Relaxed structures from a DFT study of a stack of SiO2 on Si3N4 (model 2)

They can include metastable forms and reference structures, such as a clean host or a free molecule. Learned potentials proposed many of the starting structures, and made any amorphous part.

A periodic cell (H17N81O72Si94), relaxed in r2SCAN:
264
Lattice="11.3 0 0 0 11.3 0 -0.2279 0.9257 25.4412" pbc="T T T"
Si 1.512 0.65 0.14
O 9.861 2.132 0.096
O 3.106 3.38 0.118
O 10.484 9.248 0.112
H 6.313 5.017 0.365
N 7.239 5.17 0.749
H 2.421 9.153 0.678
O 10.674 6.543 0.816
Si 8.709 1.282 0.896
N 2.094 5.819 0.86
H 7.63 9 0.927
O 2.905 0.925 0.973
N 0.322 0.145 1.239
H 2.606 6.642 1.162
N 6.976 8.289 1.211
N 7.339 2.341 1.348
Si 0.222 9.691 1.292
Si 3.09 2.468 1.467
N 1.825 9.086 1.496
N 9.588 4.224 1.556
Si 7.31 6.623 1.647
Si 7.883 3.946 1.789
H 5.662 0.428 1.911
N 1.569 3 2.212
Si 1.729 4.817 2.209
Si 10.187 5.743 2.167
Si 6.006 1.778 2.397
N 9.21 0.832 2.505
N 4.487 2.728 2.481
N 5.85 6.661 2.505
Si 5.869 8.349 2.532
N 8.73 6.511 2.742
Si 10.799 0.184 2.768
N 10.796 9.759 2.831
N 4.309 8.905 2.921
N 0.365 5.556 3.04
Si 2.67 9.306 3.003
H 5.348 6.018 3.086
H 10.119 9.125 3.224
H 2.674 0.372 3.264
N 7.489 4.256 3.487
N 2.761 4.888 3.576
N 2.811 10.85 3.824
Si 1.101 2.446 3.883
Si 3.794 3.522 3.931
Si 8.452 1.226 4.006
N 6.787 1.738 3.973
N 0.27 0.938 4.108
N 6.466 8.932 4.097
Si 8.165 5.674 4.163
N 1.952 8.275 4.183
H 0.986 8.569 4.323
Si 1.215 5.079 4.488
N 2.661 2.407 4.591
Si 4.805 8.8 4.599
Si 6.711 3.337 4.726
N 0.345 3.634 4.899
N 9.18 2.443 5.054
N 5.051 3.765 5.066
N 9.565 5.461 5.199
N 7.015 6.425 5.214
N 4.249 7.213 5.19
N 8.838 11.262 5.194
Si 7.312 8.13 5.332
Si 2.588 7.419 5.503
N 8.995 8.239 5.527
Si 3.34 11.141 5.457
Si 10.075 3.84 5.612
Si 0.415 0.269 5.777
N 1.756 5.912 5.811
N 4.249 9.784 5.858
N 11.195 9.904 5.928
Si 9.451 9.842 5.963
Si 5.535 6.708 6.148
N 4.271 1.112 6.21
Si 2.835 2.032 6.242
N 1.967 0.503 6.345
Si 9.203 1.267 6.296
N 7.352 3.8 6.278
Si 9.565 6.784 6.381
N 6.25 8.23 6.712
Si 4.858 3.865 6.824
N 10.763 1.159 6.922
N 2.066 8.033 7.066
Si 0.521 8.812 7.145
N 3.184 3.481 7.157
N 11.011 7.216 7.162
Si 5.323 9.581 7.229
N 5.46 5.465 7.308
Si 1.261 6.46 7.33
N 10.174 3.813 7.421
Si 7.207 5.178 7.371
N 8.791 10.03 7.538
N 6.134 11.064 7.497
Si 5.027 1.069 7.726
N 8.2 1.441 7.652
Si 7.295 2.851 7.749
N 8.58 6.179 7.656
N 5.623 2.654 7.835
Si 10.838 2.372 8.135
Si 7.691 11.164 8.139
H 9.063 9.328 8.216
N 1.131 2.646 8.635
Si 2.364 3.799 8.613
Si 9.279 4.839 8.577
N 0.129 9.533 8.614
H 11.132 10.499 8.569
N 1.816 5.482 8.672
N 4.619 9.364 8.738
N 7.711 4.144 8.762
H 4.143 8.473 8.938
N 4.266 0.801 9.294
H 7.694 11.003 9.562
N 10.363 1.906 9.829
N 10.099 5.253 10.02
Si 4.496 10.522 9.963
N 3.221 3.431 10.141
Si 2.201 6.406 10.067
N 3.692 7.273 10.061
Si 0.723 2.163 10.245
Si 0.021 8.834 10.159
H 4.572 6.834 10.298
N 1.354 7.837 10.418
Si 3.573 1.775 10.526
N 9.751 8.121 10.594
H 7.065 8.424 10.594
N 1.949 1.151 10.805
N 3.075 10.072 10.934
Si 9.637 6.515 11.066
Si 2.891 8.403 11.113
N 7.843 1.577 11.234
N 0.222 10.182 11.164
N 5.752 10.713 11.165
N 0.715 3.524 11.255
Si 9.501 1.995 11.375
H 7.234 2.375 11.379
Si 8.268 8.671 11.385
N 8.601 10.343 11.447
Si 2.295 3.98 11.525
Si 10.708 4.515 11.517
N 2.249 5.627 11.597
O 8.058 6.313 11.613
Si 1.712 10.961 11.555
Si 7.284 11.358 11.744
Si 10.141 10.643 12.029
N 4.416 1.618 12.116
N 9.52 3.511 12.186
N 10.438 0.993 12.426
O 4.641 5.368 12.418
N 10.723 6.047 12.35
Si 5.103 11.374 12.605
N 3.245 7.876 12.7
Si 3.265 6.194 12.844
O 2.676 3.393 12.973
O 7.04 3.934 12.952
N 8.171 8.259 13.105
Si 7.808 6.585 13.264
N 1.556 11.222 13.3
Si 5.735 4.761 13.439
H 3.59 8.523 13.392
N 6.638 11.406 13.394
Si 3.925 2.548 13.511
Si 8.577 3.898 13.543
O 4.066 10.521 13.485
N 10.301 10.158 13.674
Si -0.053 11.591 13.823
O 6.371 6.193 13.946
N 8.872 5.5 14.125
Si 10.407 6.284 14.066
O 4.945 3.589 14.255
Si 9.18 9.057 14.28
Si 2.895 11.286 14.322
O 2.894 5.772 14.366
O 3.455 1.488 14.629
O 8.768 2.799 14.73
O 10.089 7.758 14.735
O 0.319 5.693 14.954
Si 6.926 11.006 15.046
O 0.081 0.918 15.28
O 8.169 9.931 15.255
Si 1.818 5.556 15.554
O 5.606 10.32 15.713
O 2.875 10.542 15.75
O 7.138 1.098 15.891
Si 8.279 2.213 16.172
O 1.885 4.055 16.161
Si 4.248 10.141 16.557
O 2.174 6.652 16.693
Si 10.971 0.882 16.852
O 9.425 1.34 16.935
O 4.044 8.588 16.922
O 7.822 3.513 17.058
O 3.036 2.016 17.331
Si 1.794 3.034 17.409
O 9.011 5.964 17.404
O 0.471 2.115 17.5
O 10.67 8.09 17.532
O 0.057 10.717 17.478
Si 2.956 7.665 17.686
Si 7.897 4.882 17.947
O 4.328 11.06 17.882
O 6.405 5.555 18.065
Si 0.246 9.274 18.244
Si 10.107 6.769 18.306
O 1.798 8.683 18.32
Si 3.758 1.138 18.47
O 0.095 5.869 18.743
O 3.941 6.772 18.663
O 1.815 3.875 18.783
O 4.955 2.058 19.046
Si 5.259 5.943 19.178
O 8.48 4.555 19.418
O 2.709 0.822 19.684
Si 0.844 4.78 19.698
O 9.402 7.296 19.677
O 10.858 9.473 19.726
O 4.694 4.566 19.826
O 8.779 2.107 20.102
Si 4.953 3.063 20.317
O 10.933 3.86 20.313
Si 9.327 3.634 20.433
O 6.021 6.739 20.38
Si 9.875 8.516 20.629
O 1.885 5.447 20.748
O 6.436 11.751 20.775
Si 7.483 1.68 20.987
O 6.432 2.944 20.989
Si 2.939 1.15 21.259
O 3.739 2.588 21.317
O 8.531 9.182 21.253
O 10.784 7.955 21.848
O 8.908 3.999 21.944
O 3.974 11.342 21.862
Si 5.917 6.5 21.99
O 1.522 1.113 22.053
Si 2.664 6.036 22.065
Si 5.564 11.317 22.114
O 4.29 6.25 22.202
O 2.111 7.551 22.172
O 8.166 1.311 22.42
O 6.099 9.847 22.389
Si 7.522 9.103 22.541
O 1.115 9.927 22.548
O 6.636 5.189 22.575
O 6.886 7.612 22.722
Si 0.819 8.355 22.67
Si 0.79 11.399 23.113
Si 7.922 4.424 23.16
O 2.141 5.045 23.234
O 5.874 0.934 23.44
O 10.479 11.539 23.371
O 8.381 9.813 23.75
Si 7.337 1.567 23.793
O 7.246 3.164 23.937
O 8.887 5.185 24.211
O 0.589 7.995 24.214
Si 9.351 10.952 24.439
O 1.035 2.827 24.555
Si 1.56 4.374 24.577
O 1.506 11.609 24.565
N 0.151 5.263 25.063
N 8.245 12.197 25.115
Si 9.863 4.664 25.423
Si 0.429 6.945 25.402

A periodic cell (H17N81O72Si94), relaxed in HSE06:
264
Lattice="11.3 0 0 0 11.3 0 -0.2279 0.9257 25.4412" pbc="T T T"
Si 1.517 0.662 0.145
O 9.857 2.137 0.1
O 3.107 3.389 0.134
O 10.491 9.266 0.115
H 6.303 5.017 0.378
H 2.432 9.175 0.684
N 7.229 5.169 0.757
O 10.672 6.542 0.828
Si 8.71 1.288 0.9
N 2.087 5.812 0.867
H 7.611 8.987 0.923
O 2.912 0.931 0.971
N 0.329 0.157 1.245
H 2.616 6.625 1.161
N 6.969 8.277 1.228
Si 0.233 9.708 1.291
N 7.34 2.342 1.353
Si 3.094 2.469 1.474
N 1.834 9.101 1.498
N 9.58 4.224 1.557
Si 7.306 6.614 1.662
Si 7.88 3.948 1.793
H 5.66 0.434 1.907
N 1.573 2.991 2.219
Si 1.721 4.803 2.209
Si 10.183 5.735 2.171
Si 6.009 1.78 2.398
N 9.213 0.838 2.505
N 4.488 2.725 2.484
N 5.853 6.653 2.528
Si 5.868 8.339 2.547
N 8.727 6.5 2.748
Si 10.801 0.19 2.77
N 10.802 9.77 2.826
N 4.313 8.904 2.931
N 0.361 5.537 3.04
Si 2.675 9.31 3.008
H 5.345 6.01 3.1
H 10.132 9.131 3.218
H 2.699 0.372 3.27
N 7.485 4.253 3.488
N 2.753 4.875 3.576
N 2.814 10.849 3.831
Si 1.104 2.444 3.89
Si 3.789 3.513 3.931
Si 8.455 1.229 4.003
N 6.79 1.735 3.97
N 0.269 0.94 4.112
N 6.461 8.922 4.109
Si 8.162 5.666 4.169
N 1.952 8.283 4.185
H 0.996 8.596 4.337
Si 1.212 5.069 4.487
N 2.662 2.398 4.594
Si 4.801 8.796 4.61
Si 6.709 3.33 4.72
N 0.344 3.628 4.906
N 9.176 2.441 5.054
N 5.05 3.754 5.062
N 9.564 5.454 5.197
N 7.018 6.415 5.232
N 4.244 7.209 5.193
N 8.841 11.264 5.185
Si 7.308 8.123 5.34
Si 2.583 7.418 5.5
N 8.991 8.238 5.529
Si 3.335 11.136 5.463
Si 10.071 3.833 5.615
Si 0.411 0.269 5.775
N 1.753 5.913 5.803
N 4.243 9.779 5.867
N 11.192 9.902 5.925
Si 9.449 9.844 5.957
Si 5.528 6.703 6.149
N 4.267 1.104 6.214
Si 2.835 2.028 6.245
N 1.963 0.503 6.345
Si 9.203 1.263 6.294
N 7.349 3.796 6.267
Si 9.559 6.778 6.375
N 6.24 8.224 6.712
Si 4.862 3.855 6.818
N 10.761 1.157 6.922
N 2.055 8.027 7.059
Si 0.509 8.8 7.136
N 3.187 3.474 7.157
N 11.008 7.207 7.151
Si 5.32 9.578 7.231
Si 7.207 5.177 7.349
N 5.459 5.456 7.3
Si 1.258 6.456 7.322
N 10.162 3.804 7.421
N 8.788 10.04 7.526
N 6.131 11.06 7.503
N 8.199 1.442 7.647
N 8.579 6.172 7.649
Si 5.026 1.065 7.726
Si 7.295 2.852 7.738
N 5.626 2.647 7.827
Si 10.831 2.369 8.134
Si 7.691 11.168 8.134
H 9.112 9.377 8.217
N 1.127 2.645 8.627
Si 2.361 3.796 8.607
Si 9.269 4.834 8.571
N 0.104 9.511 8.605
H 11.168 10.492 8.573
N 7.701 4.147 8.747
N 1.816 5.479 8.664
N 4.624 9.36 8.742
H 4.15 8.473 8.946
N 4.264 0.798 9.289
H 7.709 11.011 9.56
N 10.368 1.907 9.827
N 10.086 5.244 10.018
Si 4.5 10.522 9.96
N 3.215 3.422 10.132
Si 2.206 6.403 10.057
N 3.693 7.271 10.054
Si 0.728 2.165 10.238
Si 0.021 8.822 10.155
H 4.57 6.832 10.294
N 1.359 7.833 10.412
Si 3.568 1.768 10.52
N 9.757 8.115 10.599
H 7.067 8.416 10.593
N 1.948 1.147 10.799
N 3.081 10.07 10.931
Si 9.637 6.509 11.064
Si 2.891 8.4 11.105
N 0.229 10.176 11.149
N 7.856 1.568 11.239
N 0.716 3.523 11.249
N 5.759 10.715 11.155
Si 9.512 1.985 11.374
H 7.25 2.366 11.385
Si 8.271 8.66 11.383
N 8.604 10.333 11.439
Si 2.297 3.978 11.512
Si 10.705 4.506 11.508
Si 1.714 10.958 11.548
N 2.255 5.624 11.585
O 8.06 6.319 11.608
Si 7.29 11.351 11.74
Si 10.147 10.632 12.014
N 4.415 1.61 12.103
N 9.529 3.499 12.188
N 10.723 6.036 12.341
N 10.45 0.978 12.415
O 4.647 5.374 12.413
Si 5.105 11.37 12.592
N 3.245 7.872 12.69
Si 3.268 6.192 12.834
O 7.05 3.943 12.939
O 2.687 3.393 12.956
N 8.175 8.251 13.099
Si 7.815 6.579 13.258
N 1.561 11.211 13.292
Si 5.742 4.761 13.425
H 3.599 8.519 13.375
N 6.637 11.399 13.384
Si 3.93 2.544 13.493
Si 8.583 3.9 13.538
O 4.072 10.517 13.475
N 10.307 10.144 13.653
Si -0.048 11.572 13.811
O 6.38 6.186 13.94
N 8.88 5.5 14.116
Si 10.413 6.284 14.055
O 4.956 3.581 14.229
Si 9.184 9.051 14.265
Si 2.904 11.284 14.308
O 2.893 5.771 14.354
O 3.457 1.487 14.61
O 8.765 2.813 14.732
O 10.093 7.756 14.721
O 0.327 5.703 14.942
Si 6.934 11.004 15.035
O 8.175 9.93 15.235
O 0.064 0.89 15.27
Si 1.823 5.568 15.546
O 5.617 10.324 15.711
O 2.892 10.547 15.737
O 7.158 1.094 15.876
Si 8.283 2.219 16.17
O 1.883 4.076 16.171
Si 4.258 10.153 16.552
O 2.185 6.67 16.674
Si 10.971 0.876 16.843
O 9.433 1.357 16.935
O 4.048 8.607 16.935
O 7.822 3.516 17.057
O 3.048 2.051 17.35
Si 1.79 3.048 17.411
O 9.003 5.969 17.419
O 0.488 2.103 17.472
O 10.661 8.089 17.543
O 0.047 10.714 17.479
Si 2.958 7.675 17.68
O 4.332 11.083 17.866
Si 7.893 4.881 17.95
O 6.403 5.553 18.071
Si 0.24 9.274 18.245
Si 10.094 6.776 18.322
O 1.791 8.682 18.312
Si 3.766 1.152 18.472
O 3.941 6.772 18.65
O 1.777 3.88 18.787
O 0.077 5.881 18.774
O 4.967 2.058 19.055
Si 5.252 5.941 19.177
O 8.478 4.551 19.417
O 2.726 0.818 19.686
Si 0.825 4.785 19.716
O 9.388 7.313 19.685
O 10.856 9.477 19.725
O 4.688 4.563 19.82
O 8.77 2.113 20.118
Si 4.951 3.065 20.32
O 10.918 3.867 20.334
Si 9.315 3.64 20.444
O 6.003 6.734 20.385
Si 9.871 8.53 20.633
O 1.874 5.437 20.767
O 6.435 11.762 20.794
Si 7.476 1.691 21.003
O 6.423 2.951 21.001
Si 2.944 1.147 21.26
O 3.737 2.586 21.314
O 8.531 9.194 21.263
O 10.782 7.971 21.849
O 8.886 4.013 21.947
O 3.979 11.349 21.875
Si 5.905 6.508 21.995
O 1.528 1.102 22.051
Si 2.655 6.038 22.076
Si 5.566 11.328 22.131
O 4.279 6.257 22.209
O 2.1 7.55 22.175
O 8.16 1.324 22.432
O 6.105 9.863 22.41
Si 7.523 9.113 22.548
O 6.626 5.207 22.597
O 1.116 9.925 22.576
O 6.874 7.627 22.711
Si 0.812 8.355 22.679
Si 0.792 11.401 23.12
Si 7.91 4.434 23.169
O 2.139 5.057 23.253
O 10.482 11.544 23.373
O 5.873 0.946 23.454
Si 7.335 1.579 23.805
O 8.386 9.82 23.756
O 7.24 3.174 23.948
O 8.886 5.186 24.214
O 0.577 7.977 24.216
Si 9.354 10.963 24.442
O 1.042 2.838 24.565
Si 1.561 4.384 24.595
O 1.503 11.623 24.57
N 0.147 5.262 25.082
N 8.246 12.205 25.119
Si 9.857 4.666 25.427
Si 0.422 6.942 25.414
